Relaxed surfaces of Ni3Bi2Sb (Cmcm)

Miller indices refer to the conventional cell with roughly a = 12.2 Å, b = 7.0 Å, c = 5.2 Å. A slab's termination, or an adsorbate's site, needn't be the most stable one. Unless it was free, the lattice is the bulk crystal's, which may come from another functional.

A (310) slab (12 Bi, 18 Ni and 6 Sb atoms), relaxed in r2SCAN:
36
Lattice="5.2262 0 0 0 12.1461 0 0 0 23.87" pbc="T T F"
Bi 1.307 8.103 7.344
Bi 1.307 12.096 7.344
Sb 1.307 4.084 7.451
Ni 0.065 2.062 8.462
Ni 2.548 2.062 8.462
Ni 0.038 6.084 8.525
Ni 2.576 6.084 8.525
Ni 0.046 10.062 8.647
Ni 2.567 10.062 8.647
Bi 3.92 0.022 9.447
Sb 3.92 8.067 9.448
Bi 3.92 4.041 9.523
Bi 1.307 2.031 10.825
Bi 1.307 6.039 10.847
Sb 1.307 10.158 10.864
Ni 2.627 8.152 11.78
Ni 5.213 8.152 11.78
Ni 0 0 11.935
Ni 2.613 0 11.935
Ni 0.013 3.994 12.09
Ni 2.6 3.994 12.09
Sb 3.92 1.988 13.006
Bi 3.92 6.107 13.023
Bi 3.92 10.115 13.045
Bi 1.307 8.106 14.347
Sb 1.307 4.079 14.422
Bi 1.307 12.124 14.423
Ni 2.659 2.084 15.223
Ni 5.18 2.084 15.223
Ni 2.651 6.062 15.345
Ni 5.189 6.062 15.345
Ni 2.679 10.084 15.408
Ni 5.161 10.084 15.408
Sb 3.92 8.063 16.419
Bi 3.92 0.05 16.526
Bi 3.92 4.043 16.526

A (310) slab with H added as an adsorbate (24 Bi, 1 H, 36 Ni and 12 Sb atoms), relaxed in r2SCAN with the first 38 atoms held:
73
Lattice="10.4524 0 0 0 12.1461 0 0 0 23.87" pbc="T T F"
Bi 1.307 8.103 6.094
Bi 6.533 8.103 6.094
Bi 1.307 12.096 6.094
Bi 6.533 12.096 6.094
Sb 1.307 4.084 6.201
Sb 6.533 4.084 6.201
Ni 0.065 2.062 7.212
Ni 2.548 2.062 7.212
Ni 5.292 2.062 7.212
Ni 7.774 2.062 7.212
Ni 0.038 6.084 7.275
Ni 2.576 6.084 7.275
Ni 5.264 6.084 7.275
Ni 7.802 6.084 7.275
Ni 0.046 10.062 7.397
Ni 2.567 10.062 7.397
Ni 5.272 10.062 7.397
Ni 7.793 10.062 7.397
Bi 3.92 0.022 8.197
Bi 9.146 0.022 8.197
Sb 3.92 8.067 8.198
Sb 9.146 8.067 8.198
Bi 3.92 4.041 8.273
Bi 9.146 4.041 8.273
Bi 1.307 2.031 9.575
Bi 6.533 2.031 9.575
Bi 1.307 6.039 9.597
Bi 6.533 6.039 9.597
Sb 1.307 10.158 9.614
Sb 6.533 10.158 9.614
Ni 2.627 8.152 10.53
Ni 5.213 8.152 10.53
Ni 7.853 8.152 10.53
Ni 10.439 8.152 10.53
Ni 0 0 10.685
Ni 2.613 0 10.685
Ni 5.226 0 10.685
Ni 7.839 0 10.685
Ni 0.015 3.994 10.846
Ni 2.598 3.994 10.846
Ni 5.235 3.991 10.838
Ni 7.831 3.991 10.838
Sb 3.913 1.983 11.753
Sb 9.152 1.983 11.753
Bi 3.918 6.111 11.768
Bi 9.147 6.111 11.768
Bi 3.902 10.115 11.807
Bi 9.164 10.115 11.807
Bi 1.307 8.082 13.044
Bi 1.307 0.004 13.124
Bi 6.533 8.127 13.105
Sb 1.307 4.081 13.176
Sb 6.533 4.078 13.152
Bi 6.533 12.105 13.178
Ni 2.663 2.081 13.975
Ni 5.187 2.086 13.96
Ni 7.879 2.086 13.96
Ni 10.403 2.081 13.975
Ni 2.655 6.072 14.09
Ni 5.2 6.058 14.081
Ni 7.865 6.058 14.081
Ni 10.411 6.072 14.09
Ni 5.101 10.085 14.158
Ni 7.965 10.085 14.158
Ni 0.008 10.077 14.275
Ni 2.605 10.077 14.275
Sb 3.935 8.037 15.175
Sb 9.13 8.037 15.175
H 1.307 10.058 15.223
Bi 3.931 0.075 15.278
Bi 9.134 0.075 15.278
Bi 3.925 4.046 15.265
Bi 9.14 4.046 15.265

A (310) slab with CO added as an adsorbate (24 Bi, 1 C, 36 Ni, 1 O and 12 Sb atoms), relaxed in r2SCAN with the first 38 atoms held:
74
Lattice="10.4524 0 0 0 12.1461 0 0 0 23.87" pbc="T T F"
Bi 1.307 8.103 6.094
Bi 6.533 8.103 6.094
Bi 1.307 12.096 6.094
Bi 6.533 12.096 6.094
Sb 1.307 4.084 6.201
Sb 6.533 4.084 6.201
Ni 0.065 2.062 7.212
Ni 2.548 2.062 7.212
Ni 5.292 2.062 7.212
Ni 7.774 2.062 7.212
Ni 0.038 6.084 7.275
Ni 2.576 6.084 7.275
Ni 5.264 6.084 7.275
Ni 7.802 6.084 7.275
Ni 0.046 10.062 7.397
Ni 2.567 10.062 7.397
Ni 5.272 10.062 7.397
Ni 7.793 10.062 7.397
Bi 3.92 0.022 8.197
Bi 9.146 0.022 8.197
Sb 3.92 8.067 8.198
Sb 9.146 8.067 8.198
Bi 3.92 4.041 8.273
Bi 9.146 4.041 8.273
Bi 1.307 2.031 9.575
Bi 6.533 2.031 9.575
Bi 1.307 6.039 9.597
Bi 6.533 6.039 9.597
Sb 1.307 10.158 9.614
Sb 6.533 10.158 9.614
Ni 2.627 8.152 10.53
Ni 5.213 8.152 10.53
Ni 7.853 8.152 10.53
Ni 10.439 8.152 10.53
Ni 0 0 10.685
Ni 2.613 0 10.685
Ni 5.226 0 10.685
Ni 7.839 0 10.685
Ni 5.23 3.99 10.83
Ni 7.836 3.99 10.83
Ni 0.016 3.995 10.85
Ni 2.597 3.995 10.85
Sb 3.906 1.98 11.752
Sb 9.16 1.98 11.752
Bi 3.913 6.115 11.766
Bi 9.152 6.115 11.766
Bi 3.892 10.115 11.811
Bi 9.174 10.115 11.811
Bi 1.307 0.004 13.127
Sb 6.533 4.077 13.129
Bi 1.307 8.091 13.055
Bi 6.533 8.15 13.113
Sb 1.307 4.081 13.182
Bi 6.533 12.083 13.186
Ni 5.197 2.091 13.941
Ni 7.868 2.091 13.941
Ni 2.665 2.076 13.977
Ni 10.4 2.076 13.977
Ni 5.213 6.05 14.065
Ni 7.852 6.05 14.065
Ni 2.658 6.077 14.088
Ni 10.407 6.077 14.088
Ni 5.046 10.084 14.173
Ni 8.02 10.084 14.173
Ni 0.051 10.08 14.462
Ni 2.563 10.08 14.462
Sb 3.969 8 15.198
Sb 9.097 8 15.198
Bi 3.97 0.116 15.305
Bi 9.096 0.116 15.305
Bi 3.932 4.046 15.256
Bi 9.133 4.046 15.256
C 1.307 10.103 15.839
O 1.307 10.132 17.01

A (310) slab with CO added as an adsorbate (24 Bi, 1 C, 36 Ni, 1 O and 12 Sb atoms), relaxed in r2SCAN with the first 38 atoms held:
74
Lattice="10.4524 0 0 0 12.1461 0 0 0 23.87" pbc="T T F"
Bi 1.307 8.103 6.094
Bi 6.533 8.103 6.094
Bi 1.307 12.096 6.094
Bi 6.533 12.096 6.094
Sb 1.307 4.084 6.201
Sb 6.533 4.084 6.201
Ni 0.065 2.062 7.212
Ni 2.548 2.062 7.212
Ni 5.292 2.062 7.212
Ni 7.774 2.062 7.212
Ni 0.038 6.084 7.275
Ni 2.576 6.084 7.275
Ni 5.264 6.084 7.275
Ni 7.802 6.084 7.275
Ni 0.046 10.062 7.397
Ni 2.567 10.062 7.397
Ni 5.272 10.062 7.397
Ni 7.793 10.062 7.397
Bi 3.92 0.022 8.197
Bi 9.146 0.022 8.197
Sb 3.92 8.067 8.198
Sb 9.146 8.067 8.198
Bi 3.92 4.041 8.273
Bi 9.146 4.041 8.273
Bi 1.307 2.031 9.575
Bi 6.533 2.031 9.575
Bi 1.307 6.039 9.597
Bi 6.533 6.039 9.597
Sb 1.307 10.158 9.614
Sb 6.533 10.158 9.614
Ni 2.627 8.152 10.53
Ni 5.213 8.152 10.53
Ni 7.853 8.152 10.53
Ni 10.439 8.152 10.53
Ni 0 0 10.685
Ni 2.613 0 10.685
Ni 5.226 0 10.685
Ni 7.839 0 10.685
Ni 0.003 4 10.799
Ni 2.609 4 10.8
Ni 5.237 3.972 10.866
Ni 7.828 3.972 10.867
Sb 3.874 1.987 11.798
Sb 9.191 1.986 11.798
Bi 3.916 6.097 11.765
Bi 9.149 6.097 11.765
Bi 3.913 10.12 11.791
Bi 9.152 10.12 11.79
Bi 6.532 8.1 13.042
Sb 1.306 4.109 13.089
Bi 1.306 8.097 13.118
Bi 1.307 12.085 13.119
Bi 6.532 0.011 13.18
Sb 6.532 4.028 13.195
Ni 5.102 2.073 14.015
Ni 7.962 2.073 14.014
Ni 2.665 6.032 14.09
Ni 10.4 6.033 14.09
Ni 5.214 6.073 14.061
Ni 7.851 6.073 14.06
Ni 5.186 10.06 14.127
Ni 7.879 10.06 14.126
Ni 0.056 2.088 14.231
Ni 2.557 2.088 14.231
Ni 2.692 10.093 14.162
Ni 10.374 10.093 14.162
Sb 3.927 8.052 15.146
Sb 9.138 8.052 15.146
Bi 3.996 4.102 15.33
Bi 9.068 4.102 15.329
Bi 3.982 12.123 15.326
Bi 9.082 12.123 15.326
C 1.307 2.075 15.632
O 1.308 2.082 16.807
